Relaxed structures from a DFT study of W at the coincidence interface of Ru(0001) with β-Si3N4(0001)

They can include metastable forms and reference structures, such as a clean host or a free molecule. Learned potentials proposed many of the starting structures, and made any amorphous part.

A periodic cell (N96Ru149Si72W), relaxed in r2SCAN with the first 67 atoms held:
318
Lattice="13.5215 0 0 -6.7608 11.71 0 0 0 24.551" pbc="T T T"
Ru 2.24 0.791 0.638
Ru 4.955 5.45 0.638
Ru -3.128 5.488 0.618
Ru -0.438 5.472 0.638
Ru 6.314 7.772 0.618
Ru -3.189 10.163 0.618
Ru 4.944 0.763 0.735
Ru -0.457 0.888 0.662
Ru -1.814 3.144 0.735
Ru 6.22 3.066 0.662
Ru 9.002 3.11 0.68
Ru 7.588 5.405 0.707
Ru -1.715 7.775 0.707
Ru 0.995 7.759 0.662
Ru 3.627 7.806 0.735
Ru -0.434 10.147 0.68
Ru -5.877 10.243 0.707
Ru 4.95 10.166 0.68
Ru 7.614 0.785 0.839
Ru 10.392 0.82 0.839
Ru 3.578 3.05 0.823
Ru 0.849 3.183 0.823
Ru 2.329 5.48 0.823
Ru -4.508 7.808 0.788
Ru 2.273 10.108 0.839
N 11.282 1.07 21.818
N 2.063 1.39 21.819
N 6.953 1.432 21.818
N 4.525 4.998 21.819
N 0.169 5.326 21.819
N 8.827 5.316 21.804
N -2.257 8.893 21.804
N 2.044 9.211 21.818
N 6.948 9.215 21.804
Si 9.543 3.704 21.879
Si -1.563 5.524 21.944
Si 5.563 6.399 21.944
Si 5.194 9.401 21.879
Si -1.219 10.318 21.879
Si -4.003 11.5 21.944
N 4.497 0.027 22.009
Si 5.221 1.648 21.953
Si -1.186 2.462 21.953
N -2.228 3.9 22.009
Si 2.723 7.603 21.953
N 4.488 7.787 22.009
N 9.013 0.001 23.216
Si 10.805 0.17 23.215
Si 7.971 1.469 23.215
N 8.974 2.833 23.203
N 2.252 3.904 23.213
Si 8.375 6.158 23.232
N -4.508 7.808 23.184
Si -2.761 8.08 23.232
Si 7.904 9.185 23.232
Si 1.502 10.075 23.215
N -0.181 10.261 23.203
N 4.724 10.329 23.203
Si 1.597 2.174 23.281
Si 4.079 4.202 23.281
Si 1.082 5.337 23.281
N -0.166 2.264 23.372
N 4.882 2.631 23.372
N -2.109 6.414 23.38
N 6.606 6.427 23.38
N 2.041 6.818 23.372
N -4.501 10.583 23.38
Ru 10.339 3.918 2.737
Ru 4.985 8.602 2.736
Ru -1.804 10.899 2.737
Ru 0.915 1.541 2.778
Ru 3.596 1.507 2.806
Ru 6.29 1.569 2.787
Ru 11.735 1.577 2.788
Ru -0.494 3.938 2.807
Ru 2.253 3.904 2.819
Ru 4.968 3.924 2.779
Ru 7.651 3.889 2.762
Ru -1.826 6.236 2.841
Ru 0.878 6.245 2.78
Ru 9.012 6.202 2.765
Ru 3.657 6.265 2.808
Ru 6.313 6.269 2.84
Ru -3.114 8.607 2.758
Ru -0.433 8.586 2.764
Ru 2.258 8.566 2.786
Ru 7.624 8.613 2.756
Ru -4.488 10.915 2.841
Ru 6.3 10.945 2.763
Ru 8.994 1.582 2.864
Ru 0.894 10.901 2.863
Ru 3.634 10.939 2.863
Ru 2.249 0.774 4.908
Ru 4.959 0.77 4.934
Ru 7.644 0.775 4.933
Ru 10.367 0.792 4.934
Ru 13.066 0.78 4.924
Ru 0.885 3.115 4.924
Ru 3.616 3.113 4.925
Ru 6.307 3.116 4.925
Ru 9.013 3.142 4.927
Ru 11.708 3.118 4.933
Ru -0.453 5.466 4.908
Ru 2.251 5.476 4.925
Ru 4.958 5.46 4.908
Ru 7.663 5.456 4.905
Ru 10.354 5.452 4.92
Ru -1.803 7.812 4.907
Ru 0.901 7.804 4.928
Ru 3.607 7.814 4.933
Ru 6.303 7.818 4.924
Ru 9.011 7.804 4.904
Ru -3.145 10.146 4.919
Ru -0.472 10.138 4.925
Ru 2.26 10.133 4.932
Ru 4.972 10.133 4.924
Ru 7.648 10.15 4.903
Ru 2.253 3.902 7.044
Ru -3.161 8.583 7.037
Ru 7.663 8.575 7.04
Ru 11.736 1.543 7.088
Ru 0.899 1.563 7.09
Ru 3.607 1.578 7.093
Ru 6.312 1.576 7.088
Ru 9.02 1.558 7.092
Ru -0.438 3.887 7.093
Ru 4.954 3.895 7.087
Ru 7.675 3.893 7.056
Ru 10.37 3.877 7.063
Ru 0.907 6.241 7.089
Ru 3.584 6.238 7.09
Ru 6.31 6.245 7.066
Ru -1.801 6.256 7.072
Ru 9.02 6.255 7.058
Ru -0.458 8.591 7.071
Ru 2.234 8.576 7.092
Ru 4.94 8.586 7.074
Ru -4.515 10.924 7.08
Ru -1.795 10.941 7.072
Ru 0.897 10.928 7.087
Ru 3.603 10.921 7.089
Ru 6.302 10.922 7.066
Ru 4.934 5.441 9.149
Ru 7.72 5.45 9.146
Ru -3.155 10.13 9.148
Ru 13.092 0.742 9.245
Ru 2.246 0.796 9.163
Ru 4.958 0.845 9.207
Ru 7.66 0.782 9.212
Ru 10.377 0.763 9.216
Ru -1.746 3.076 9.201
Ru 9.015 3.113 9.212
Ru 6.327 3.15 9.242
Ru -0.433 5.449 9.154
Ru 10.342 5.456 9.154
Ru 0.856 7.797 9.249
Ru 3.539 7.769 9.211
Ru 6.32 7.814 9.152
Ru 9.002 7.802 9.204
Ru -1.839 7.855 9.162
Ru -0.448 10.148 9.209
Ru 2.237 10.136 9.215
Ru 4.945 10.147 9.211
Ru 7.62 10.094 9.15
Ru 0.898 3.086 9.263
Ru 3.634 3.134 9.262
Ru 2.222 5.476 9.263
Ru -1.852 6.268 11.118
Ru 6.352 6.257 11.1
Ru -4.52 10.871 11.113
Ru 10.491 3.871 11.23
Ru 4.897 8.466 11.221
Ru -1.87 11.039 11.22
Ru 11.723 1.404 11.287
Ru 9.037 1.501 11.257
Ru 6.422 1.619 11.282
Ru 2.253 3.896 11.256
Ru 7.692 3.962 11.304
Ru -3.124 8.621 11.323
Ru -0.554 8.559 11.329
Ru 2.128 8.644 11.287
Ru 7.596 8.577 11.321
Ru 3.543 10.924 11.265
Ru 6.377 10.858 11.331
Ru 0.927 10.961 11.263
Ru 0.969 1.502 11.356
Ru 3.563 1.653 11.38
Ru -0.35 3.901 11.38
Ru 4.979 3.987 11.353
Ru 0.825 6.212 11.357
Ru 3.546 6.155 11.383
W 9.045 6.209 11.419
N 2.102 1.397 13.219
N 4.521 5.034 13.225
N 0.15 5.297 13.223
N -2.144 8.776 13.232
N 7.014 9.374 13.231
N 11.32 1.21 13.323
N 6.818 1.396 13.321
Si 5.109 1.559 13.33
Si -1.211 2.612 13.327
Si 9.374 3.748 13.312
N 8.758 5.372 13.281
Si -1.587 5.587 13.29
Si 5.65 6.385 13.283
Si 2.877 7.558 13.33
N 2.169 9.125 13.322
Si 5.305 9.537 13.31
Si -1.147 10.173 13.311
Si -4.045 11.458 13.279
N 11.141 3.973 13.37
N 4.647 7.882 13.359
N -2.25 11.572 13.358
N 2.257 3.912 14.518
N 9.018 0.012 14.551
Si 10.771 0.26 14.626
Si 7.919 1.402 14.625
Si 1.571 2.302 14.617
Si 3.994 4.123 14.618
Si 1.205 5.308 14.617
N -4.495 7.837 14.608
Si -2.738 7.985 14.65
Si 8 9.266 14.647
Si 1.606 10.075 14.626
N -0.174 2.524 14.723
N 4.67 2.499 14.726
N 8.923 2.856 14.708
Si 8.297 6.245 14.697
N 2.272 6.708 14.723
N -0.151 10.235 14.709
N 4.748 10.368 14.708
N -4.509 10.667 14.747
N -2.039 6.399 14.752
N 6.571 6.383 14.753
N 4.523 0.011 16.113
N 11.271 1.063 16.114
N 2.026 1.441 16.097
N 6.976 1.432 16.114
Si 5.226 1.632 16.143
Si -1.202 2.479 16.142
Si 9.502 3.72 16.124
N 11.267 3.9 16.115
N 4.514 4.946 16.099
N 0.232 5.346 16.097
N 8.794 5.342 16.119
Si -1.529 5.515 16.148
Si 5.541 6.386 16.148
Si 2.747 7.62 16.142
N 4.505 7.82 16.112
N -2.235 8.855 16.1
N 2.046 9.237 16.114
N 6.987 9.258 16.095
Si 5.227 9.442 16.118
Si -1.195 10.284 16.12
Si -3.998 11.543 16.146
N 9.017 0.006 17.53
Si 10.774 0.2 17.538
Si 7.97 1.43 17.539
Si 1.541 2.294 17.539
N 2.256 3.91 17.522
Si 4.012 4.098 17.539
Si 1.214 5.336 17.538
Si 8.299 6.2 17.55
N -4.505 7.815 17.529
Si -2.745 8 17.534
Si 7.976 9.245 17.532
Si 1.547 10.097 17.539
N -0.218 2.464 17.582
N 4.744 2.49 17.582
N 8.998 2.872 17.557
N -2.012 6.388 17.581
N 6.536 6.368 17.584
N 2.241 6.774 17.581
N -0.215 10.27 17.557
N 4.745 10.298 17.555
N -4.515 10.686 17.577
N 4.506 0.007 19.029
N 11.288 1.04 18.982
N 2.019 1.427 18.983
N 6.982 1.455 18.981
Si 5.222 1.624 19.026
Si -1.206 2.479 19.027
Si 9.515 3.717 18.993
N -2.249 3.908 19.03
N 4.521 4.944 18.984
N 8.778 5.328 18.979
N 0.224 5.352 18.983
Si -1.536 5.524 19.024
Si 5.547 6.383 19.026
Si 2.748 7.619 19.027
N 4.507 7.808 19.03
N -2.236 8.847 18.971
N 2.015 9.228 18.982
N 6.985 9.26 18.968
Si 5.221 9.426 18.989
Si -1.21 10.29 18.991
Si -4.01 11.528 19.023
N 9.014 0.002 20.439
Si 10.777 0.183 20.407
Si 7.976 1.438 20.408
Si 1.539 2.288 20.419
N 9.019 2.867 20.421
N 2.253 3.906 20.442
Si 4.011 4.096 20.418
Si 1.209 5.333 20.418
Si 8.296 6.199 20.404
N -4.508 7.81 20.42
Si -2.752 7.995 20.398
Si 7.976 9.238 20.398
Si 1.529 10.095 20.409
N -0.23 10.284 20.421
N 4.733 10.276 20.42
N -0.216 2.465 20.471
N 4.737 2.488 20.471
N -2.029 6.384 20.468
N 6.54 6.377 20.469
N 2.24 6.765 20.47
N -4.512 10.669 20.466

A periodic cell (N96Ru149Si72W), relaxed in r2SCAN with the first 67 atoms held:
318
Lattice="13.5215 0 0 -6.7608 11.71 0 0 0 24.551" pbc="T T T"
Ru 2.24 0.791 0.638
Ru 4.955 5.45 0.638
Ru -3.128 5.488 0.618
Ru -0.438 5.472 0.638
Ru 6.314 7.772 0.618
Ru -3.189 10.163 0.618
Ru 4.944 0.763 0.735
Ru -0.457 0.888 0.662
Ru -1.814 3.144 0.735
Ru 6.22 3.066 0.662
Ru 9.002 3.11 0.68
Ru 7.588 5.405 0.707
Ru -1.715 7.775 0.707
Ru 0.995 7.759 0.662
Ru 3.627 7.806 0.735
Ru -0.434 10.147 0.68
Ru -5.877 10.243 0.707
Ru 4.95 10.166 0.68
Ru 7.614 0.785 0.839
Ru 10.392 0.82 0.839
Ru 3.578 3.05 0.823
Ru 0.849 3.183 0.823
Ru 2.329 5.48 0.823
Ru -4.508 7.808 0.788
Ru 2.273 10.108 0.839
N 11.282 1.07 21.818
N 2.063 1.39 21.819
N 6.953 1.432 21.818
N 4.525 4.998 21.819
N 0.169 5.326 21.819
N 8.827 5.316 21.804
N -2.257 8.893 21.804
N 2.044 9.211 21.818
N 6.948 9.215 21.804
Si 9.543 3.704 21.879
Si -1.563 5.524 21.944
Si 5.563 6.399 21.944
Si 5.194 9.401 21.879
Si -1.219 10.318 21.879
Si -4.003 11.5 21.944
N 4.497 0.027 22.009
Si 5.221 1.648 21.953
Si -1.186 2.462 21.953
N -2.228 3.9 22.009
Si 2.723 7.603 21.953
N 4.488 7.787 22.009
N 9.013 0.001 23.216
Si 10.805 0.17 23.215
Si 7.971 1.469 23.215
N 8.974 2.833 23.203
N 2.252 3.904 23.213
Si 8.375 6.158 23.232
N -4.508 7.808 23.184
Si -2.761 8.08 23.232
Si 7.904 9.185 23.232
Si 1.502 10.075 23.215
N -0.181 10.261 23.203
N 4.724 10.329 23.203
Si 1.597 2.174 23.281
Si 4.079 4.202 23.281
Si 1.082 5.337 23.281
N -0.166 2.264 23.372
N 4.882 2.631 23.372
N -2.109 6.414 23.38
N 6.606 6.427 23.38
N 2.041 6.818 23.372
N -4.501 10.583 23.38
Ru 10.338 3.921 2.736
Ru 4.984 8.603 2.736
Ru -1.805 10.9 2.737
Ru 0.915 1.545 2.782
Ru 3.594 1.51 2.808
Ru 6.289 1.57 2.788
Ru 11.734 1.579 2.789
Ru -0.492 3.939 2.808
Ru 2.25 3.904 2.823
Ru 4.968 3.927 2.779
Ru 7.649 3.891 2.763
Ru -1.829 6.237 2.842
Ru 0.877 6.245 2.78
Ru 9.01 6.202 2.757
Ru 3.657 6.265 2.807
Ru 6.311 6.27 2.842
Ru -3.117 8.608 2.757
Ru -0.433 8.588 2.764
Ru 2.257 8.567 2.786
Ru 7.624 8.613 2.757
Ru -4.488 10.915 2.841
Ru 6.299 10.946 2.762
Ru 8.992 1.583 2.864
Ru 0.893 10.902 2.863
Ru 3.632 10.94 2.863
Ru 2.251 0.778 4.904
Ru 4.956 0.772 4.935
Ru 7.643 0.779 4.934
Ru 10.365 0.794 4.931
Ru 13.06 0.783 4.916
Ru 0.885 3.118 4.941
Ru 3.613 3.113 4.923
Ru 6.307 3.121 4.928
Ru 9.009 3.144 4.923
Ru 11.7 3.119 4.929
Ru -0.453 5.473 4.904
Ru 2.246 5.482 4.921
Ru 4.957 5.463 4.91
Ru 7.661 5.457 4.906
Ru 10.353 5.453 4.92
Ru -1.805 7.817 4.903
Ru 0.898 7.806 4.927
Ru 3.606 7.817 4.935
Ru 6.3 7.818 4.92
Ru 9.009 7.807 4.905
Ru -3.146 10.144 4.921
Ru -0.475 10.141 4.925
Ru 2.257 10.136 4.933
Ru 4.968 10.133 4.923
Ru 7.647 10.15 4.902
Ru 9.015 6.262 7.046
Ru -3.176 8.584 7.046
Ru 7.669 8.578 7.046
Ru 0.899 1.556 7.086
Ru 3.602 1.584 7.096
Ru 6.311 1.584 7.09
Ru 9.015 1.564 7.089
Ru 11.735 1.554 7.086
Ru -0.45 3.898 7.086
Ru 2.259 3.911 7.054
Ru 4.951 3.899 7.093
Ru 7.666 3.904 7.069
Ru 10.369 3.889 7.073
Ru 0.904 6.244 7.093
Ru 3.582 6.242 7.097
Ru 6.312 6.242 7.082
Ru -1.806 6.256 7.081
Ru -0.458 8.597 7.067
Ru 2.231 8.582 7.09
Ru 4.939 8.589 7.071
Ru -4.517 10.927 7.083
Ru -1.799 10.944 7.071
Ru 0.893 10.935 7.087
Ru 3.599 10.925 7.088
Ru 6.297 10.925 7.065
Ru 10.345 5.472 9.148
Ru 13.07 0.743 9.239
Ru 2.258 0.793 9.169
Ru 7.658 0.793 9.216
Ru 10.372 0.77 9.215
Ru 4.958 0.854 9.213
Ru -1.766 3.071 9.214
Ru 9.005 3.114 9.214
Ru 6.33 3.162 9.25
Ru -0.437 5.472 9.167
Ru 4.935 5.451 9.163
Ru 7.72 5.457 9.155
Ru 0.855 7.807 9.249
Ru 3.539 7.784 9.213
Ru 6.315 7.817 9.151
Ru 9.006 7.807 9.235
Ru -1.838 7.869 9.155
Ru -3.156 10.127 9.152
Ru 2.23 10.146 9.216
Ru 4.936 10.142 9.21
Ru 7.617 10.098 9.152
Ru -0.45 10.158 9.209
W 0.904 3.087 9.294
Ru 3.642 3.137 9.275
Ru 2.218 5.493 9.268
Ru -1.852 6.281 11.116
Ru 6.356 6.266 11.112
Ru -4.523 10.865 11.118
Ru 10.48 3.919 11.22
Ru 4.896 8.471 11.226
Ru -1.875 11.035 11.22
Ru 11.725 1.423 11.292
Ru 9.034 1.506 11.267
Ru 6.427 1.643 11.287
Ru 2.249 3.905 11.29
Ru 7.684 4.008 11.338
Ru 9.039 6.192 11.31
Ru -3.125 8.639 11.319
Ru -0.556 8.574 11.327
Ru 7.594 8.597 11.313
Ru 2.126 8.655 11.289
Ru 3.539 10.937 11.264
Ru 6.372 10.857 11.315
Ru 0.923 10.977 11.265
Ru 0.963 1.468 11.373
Ru 3.56 1.663 11.39
Ru -0.384 3.913 11.373
Ru 4.978 3.995 11.361
Ru 0.818 6.216 11.358
Ru 3.544 6.172 11.378
N 2.116 1.397 13.233
N 4.512 5.028 13.227
N 0.16 5.3 13.228
N 8.663 5.282 13.227
N -2.15 8.765 13.227
N 7.007 9.361 13.233
N 11.304 1.21 13.326
N 6.818 1.383 13.322
Si 5.108 1.547 13.332
Si -1.213 2.602 13.337
Si 9.38 3.722 13.315
Si -1.576 5.585 13.285
Si 5.631 6.382 13.286
Si 2.867 7.555 13.333
N 2.158 9.118 13.324
Si 5.302 9.532 13.314
Si -1.151 10.162 13.312
Si -4.048 11.453 13.287
N 11.143 3.975 13.36
N 4.635 7.88 13.361
N -2.252 11.561 13.359
N 2.256 3.907 14.522
N 9.013 -0.001 14.555
Si 10.764 0.254 14.63
Si 7.917 1.388 14.628
Si 1.574 2.297 14.623
Si 3.993 4.115 14.621
Si 1.206 5.306 14.622
Si 8.28 6.205 14.641
N -4.504 7.805 14.58
Si -2.751 7.969 14.641
Si 7.998 9.242 14.643
Si 1.6 10.065 14.629
N -0.174 2.516 14.727
N 4.672 2.492 14.727
N 8.935 2.828 14.711
N -2.041 6.389 14.746
N 6.558 6.383 14.748
N 2.273 6.703 14.728
N -0.156 10.225 14.709
N 4.746 10.365 14.709
N -4.511 10.648 14.749
N 4.519 0.002 16.113
N 11.269 1.056 16.116
N 2.024 1.432 16.101
N 6.973 1.424 16.116
Si 5.223 1.623 16.145
Si -1.204 2.472 16.145
Si 9.5 3.71 16.12
N 11.266 3.893 16.114
N 4.513 4.94 16.1
N 0.23 5.341 16.099
N 8.784 5.328 16.092
Si -1.532 5.508 16.145
Si 5.539 6.382 16.146
Si 2.747 7.616 16.145
N 4.503 7.816 16.114
N -2.244 8.844 16.091
N 2.043 9.23 16.116
N 6.986 9.246 16.094
Si 5.228 9.436 16.119
Si -1.201 10.274 16.119
Si -4.002 11.532 16.146
N 9.015 0 17.532
Si 10.772 0.194 17.54
Si 7.968 1.425 17.54
Si 1.54 2.288 17.541
N 2.254 3.904 17.523
Si 4.011 4.093 17.54
Si 1.212 5.331 17.54
Si 8.298 6.191 17.529
N -4.506 7.807 17.52
Si -2.748 7.993 17.529
Si 7.975 9.237 17.53
Si 1.543 10.092 17.54
N -0.219 2.459 17.584
N 4.742 2.484 17.583
N 8.997 2.866 17.556
N -2.014 6.381 17.578
N 6.534 6.362 17.579
N 2.241 6.768 17.583
N -0.219 10.262 17.555
N 4.746 10.293 17.555
N -4.518 10.679 17.58
N 4.505 0.003 19.03
N 11.287 1.036 18.982
N 2.018 1.423 18.985
N 6.981 1.451 18.982
Si 5.221 1.621 19.027
Si -1.208 2.476 19.028
Si 9.513 3.715 18.99
N -2.251 3.905 19.03
N 4.521 4.94 18.984
N 0.223 5.349 18.983
N 8.777 5.326 18.968
Si -1.537 5.52 19.023
Si 5.549 6.379 19.023
Si 2.748 7.615 19.028
N 4.507 7.804 19.03
N -2.239 8.842 18.968
N 2.014 9.225 18.982
N 6.984 9.255 18.968
Si 5.221 9.421 18.99
Si -1.213 10.286 18.99
Si -4.011 11.523 19.024
N 9.014 0.001 20.44
Si 10.776 0.181 20.408
Si 7.976 1.437 20.408
Si 1.539 2.287 20.419
N 9.018 2.867 20.42
N 2.253 3.905 20.442
Si 4.011 4.095 20.418
Si 1.209 5.332 20.419
Si 8.297 6.195 20.397
N -4.508 7.808 20.418
Si -2.753 7.993 20.397
Si 7.976 9.235 20.398
Si 1.528 10.094 20.408
N -0.231 10.281 20.42
N 4.733 10.274 20.42
N -0.216 2.463 20.471
N 4.736 2.487 20.471
N -2.03 6.382 20.467
N 6.54 6.374 20.467
N 2.24 6.763 20.471
N -4.512 10.666 20.467

A periodic cell (N96Ru149Si72W), relaxed in r2SCAN with the first 67 atoms held:
318
Lattice="13.5215 0 0 -6.7608 11.71 0 0 0 24.551" pbc="T T T"
Ru 2.24 0.791 0.638
Ru 4.955 5.45 0.638
Ru -3.128 5.488 0.618
Ru -0.438 5.472 0.638
Ru 6.314 7.772 0.618
Ru -3.189 10.163 0.618
Ru 4.944 0.763 0.735
Ru -0.457 0.888 0.662
Ru -1.814 3.144 0.735
Ru 6.22 3.066 0.662
Ru 9.002 3.11 0.68
Ru 7.588 5.405 0.707
Ru -1.715 7.775 0.707
Ru 0.995 7.759 0.662
Ru 3.627 7.806 0.735
Ru -0.434 10.147 0.68
Ru -5.877 10.243 0.707
Ru 4.95 10.166 0.68
Ru 7.614 0.785 0.839
Ru 10.392 0.82 0.839
Ru 3.578 3.05 0.823
Ru 0.849 3.183 0.823
Ru 2.329 5.48 0.823
Ru -4.508 7.808 0.788
Ru 2.273 10.108 0.839
N 11.282 1.07 21.818
N 2.063 1.39 21.819
N 6.953 1.432 21.818
N 4.525 4.998 21.819
N 0.169 5.326 21.819
N 8.827 5.316 21.804
N -2.257 8.893 21.804
N 2.044 9.211 21.818
N 6.948 9.215 21.804
Si 9.543 3.704 21.879
Si -1.563 5.524 21.944
Si 5.563 6.399 21.944
Si 5.194 9.401 21.879
Si -1.219 10.318 21.879
Si -4.003 11.5 21.944
N 4.497 0.027 22.009
Si 5.221 1.648 21.953
Si -1.186 2.462 21.953
N -2.228 3.9 22.009
Si 2.723 7.603 21.953
N 4.488 7.787 22.009
N 9.013 0.001 23.216
Si 10.805 0.17 23.215
Si 7.971 1.469 23.215
N 8.974 2.833 23.203
N 2.252 3.904 23.213
Si 8.375 6.158 23.232
N -4.508 7.808 23.184
Si -2.761 8.08 23.232
Si 7.904 9.185 23.232
Si 1.502 10.075 23.215
N -0.181 10.261 23.203
N 4.724 10.329 23.203
Si 1.597 2.174 23.281
Si 4.079 4.202 23.281
Si 1.082 5.337 23.281
N -0.166 2.264 23.372
N 4.882 2.631 23.372
N -2.109 6.414 23.38
N 6.606 6.427 23.38
N 2.041 6.818 23.372
N -4.501 10.583 23.38
Ru 10.344 3.921 2.737
Ru 4.989 8.603 2.736
Ru -1.8 10.901 2.737
Ru 0.92 1.542 2.784
Ru 3.598 1.509 2.804
Ru 6.293 1.57 2.788
Ru 11.737 1.578 2.787
Ru -0.49 3.94 2.808
Ru 2.258 3.906 2.821
Ru 4.971 3.926 2.78
Ru 7.655 3.89 2.763
Ru -1.823 6.235 2.844
Ru 0.882 6.245 2.778
Ru 9.016 6.202 2.757
Ru 3.661 6.265 2.807
Ru 6.317 6.271 2.842
Ru -3.112 8.607 2.756
Ru -0.428 8.588 2.761
Ru 2.262 8.567 2.786
Ru 7.628 8.613 2.756
Ru -4.484 10.917 2.842
Ru 6.304 10.946 2.764
Ru 8.998 1.583 2.864
Ru 0.899 10.903 2.862
Ru 3.638 10.94 2.861
Ru -0.446 0.782 4.926
Ru 2.256 0.775 4.913
Ru 4.969 0.771 4.934
Ru 7.654 0.779 4.932
Ru 10.375 0.794 4.932
Ru 0.894 3.115 4.921
Ru 3.623 3.114 4.924
Ru 6.318 3.121 4.925
Ru 9.022 3.143 4.924
Ru 11.716 3.121 4.936
Ru -0.447 5.47 4.907
Ru 2.26 5.482 4.927
Ru 4.969 5.463 4.91
Ru 7.671 5.457 4.906
Ru 10.363 5.452 4.924
Ru -4.502 7.806 4.905
Ru -1.794 7.814 4.9
Ru 0.91 7.805 4.925
Ru 3.616 7.816 4.933
Ru 6.31 7.818 4.921
Ru -3.135 10.143 4.911
Ru -0.464 10.141 4.922
Ru 2.269 10.136 4.931
Ru 4.977 10.134 4.923
Ru 7.655 10.149 4.905
Ru 2.272 3.902 7.039
Ru 9.031 6.262 7.048
Ru -3.159 8.58 7.042
Ru 7.683 8.577 7.05
Ru 0.915 1.567 7.102
Ru 3.623 1.587 7.08
Ru 6.332 1.584 7.088
Ru 9.034 1.564 7.093
Ru 11.743 1.561 7.084
Ru -0.434 3.889 7.086
Ru 4.968 3.9 7.089
Ru 7.685 3.901 7.072
Ru 10.387 3.885 7.075
Ru 0.918 6.243 7.088
Ru 3.601 6.24 7.092
Ru 6.33 6.24 7.082
Ru -1.789 6.252 7.079
Ru -0.441 8.596 7.062
Ru 2.247 8.579 7.088
Ru 4.954 8.587 7.074
Ru -4.505 10.917 7.072
Ru -1.782 10.944 7.064
Ru 0.912 10.936 7.082
Ru 3.619 10.927 7.089
Ru 6.319 10.918 7.059
Ru -1.812 7.862 9.147
Ru -3.133 10.126 9.133
Ru -0.411 0.739 9.227
Ru 2.264 0.79 9.169
Ru 4.984 0.846 9.203
Ru 7.686 0.792 9.217
Ru 10.395 0.77 9.22
Ru -1.718 3.078 9.229
Ru 9.033 3.109 9.219
Ru -0.415 5.446 9.159
Ru 4.954 5.45 9.162
Ru -3.154 5.468 9.151
Ru 7.739 5.454 9.156
Ru -4.492 7.806 9.233
Ru 0.874 7.797 9.243
Ru 3.553 7.777 9.209
Ru 6.335 7.811 9.154
Ru 2.257 10.145 9.212
Ru 4.959 10.149 9.211
Ru 7.633 10.096 9.159
Ru -0.431 10.157 9.2
Ru 0.92 3.091 9.252
Ru 3.646 3.144 9.252
Ru 6.347 3.16 9.251
Ru 2.236 5.482 9.259
Ru -1.827 6.283 11.109
Ru 6.374 6.258 11.117
Ru -4.495 10.835 11.116
Ru 10.514 3.916 11.224
Ru 4.91 8.458 11.22
Ru -1.852 11.025 11.211
Ru 11.755 1.422 11.3
Ru 9.058 1.503 11.277
Ru 3.634 1.634 11.291
Ru 6.455 1.634 11.291
Ru 2.288 3.913 11.255
Ru 7.71 4.001 11.342
Ru 9.058 6.189 11.307
Ru -3.091 8.625 11.305
Ru -0.53 8.564 11.307
Ru 2.138 8.649 11.28
Ru 7.61 8.585 11.314
Ru 6.403 10.843 11.341
Ru 3.569 10.933 11.268
Ru 0.952 10.967 11.256
W 0.999 1.493 11.397
Ru -0.309 3.853 11.441
Ru 4.975 3.982 11.36
Ru 0.836 6.209 11.354
Ru 3.561 6.167 11.372
N 4.495 5.031 13.224
N 0.134 5.285 13.22
N 8.651 5.293 13.222
N -2.176 8.787 13.239
N 6.985 9.386 13.221
N 11.267 1.235 13.332
N 1.981 1.386 13.255
N 6.81 1.391 13.329
Si 5.109 1.577 13.327
Si 9.357 3.726 13.311
Si -1.601 5.599 13.284
Si 5.616 6.388 13.281
Si 2.85 7.56 13.326
N 2.136 9.123 13.32
Si 5.272 9.548 13.308
Si -1.19 10.186 13.316
Si -4.085 11.469 13.278
N -2.287 11.603 13.344
Si -1.249 2.628 13.357
N 11.113 3.993 13.369
N 4.62 7.888 13.357
N 2.234 3.908 14.532
N 8.996 0.005 14.56
Si 10.745 0.264 14.635
Si 7.905 1.395 14.635
Si 3.971 4.124 14.622
Si 1.185 5.308 14.619
Si 8.261 6.213 14.637
N 8.994 7.816 14.577
Si -2.773 7.983 14.645
Si 7.977 9.256 14.636
Si 1.577 10.072 14.624
Si 1.524 2.311 14.656
N 4.65 2.501 14.725
N 8.915 2.838 14.714
N -2.058 6.403 14.748
N 6.539 6.388 14.745
N 2.253 6.706 14.72
N -0.181 10.243 14.705
N 4.729 10.376 14.711
N -4.53 10.661 14.745
N -0.214 2.536 14.753
N 4.5 0.01 16.111
N 11.247 1.064 16.125
N 2.003 1.438 16.111
N 6.956 1.431 16.119
Si 5.206 1.63 16.143
Si 9.478 3.721 16.121
N 11.242 3.905 16.123
N 4.494 4.947 16.1
N 0.212 5.349 16.098
N 8.766 5.338 16.089
Si -1.55 5.518 16.146
Si 5.522 6.389 16.145
Si 2.728 7.621 16.14
N 4.484 7.823 16.11
N -2.262 8.854 16.096
N 2.02 9.234 16.111
N 6.969 9.255 16.09
Si 5.21 9.443 16.118
Si -1.219 10.282 16.12
Si -4.02 11.538 16.146
Si -1.234 2.483 16.165
N 9 0.004 17.534
Si 10.756 0.197 17.546
Si 7.954 1.43 17.541
N 2.24 3.909 17.526
Si 3.997 4.098 17.541
Si 1.198 5.337 17.538
Si 8.284 6.198 17.528
N 9.002 7.813 17.52
Si -2.762 8 17.533
Si 7.961 9.241 17.527
Si 1.529 10.095 17.538
Si 1.524 2.294 17.551
N -0.235 2.466 17.593
N 4.728 2.489 17.583
N 8.981 2.872 17.556
N -2.027 6.388 17.582
N 6.521 6.368 17.577
N 2.228 6.773 17.579
N -0.233 10.267 17.554
N 4.732 10.297 17.557
N -4.531 10.683 17.579
N 4.496 0.006 19.029
N 11.277 1.039 18.986
N 2.009 1.425 18.988
N 6.972 1.454 18.984
Si 5.211 1.624 19.027
Si -1.219 2.48 19.036
Si 9.503 3.719 18.99
N 11.261 3.909 19.034
N 4.512 4.943 18.984
N 8.767 5.33 18.965
N 0.214 5.354 18.984
Si -1.546 5.524 19.024
Si 5.54 6.382 19.023
Si 2.739 7.618 19.025
N 4.498 7.807 19.029
N -2.248 8.846 18.97
N 2.004 9.227 18.979
N 6.976 9.257 18.968
Si 5.213 9.424 18.99
Si -1.221 10.289 18.991
Si -4.02 11.525 19.023
N 9.009 0.002 20.441
Si 10.771 0.181 20.411
Si 7.972 1.439 20.408
Si 1.535 2.289 20.422
N 9.013 2.869 20.42
N 2.248 3.906 20.443
Si 4.007 4.096 20.42
Si 1.205 5.334 20.417
Si 8.293 6.196 20.398
N 9.01 7.809 20.418
Si -2.757 7.995 20.399
Si 7.971 9.236 20.396
Si 1.524 10.094 20.408
N -0.235 10.283 20.419
N 4.728 10.275 20.421
N -0.22 2.465 20.473
N 4.731 2.488 20.472
N -2.034 6.384 20.469
N 6.536 6.376 20.465
N 2.236 6.765 20.469
N -4.516 10.667 20.467
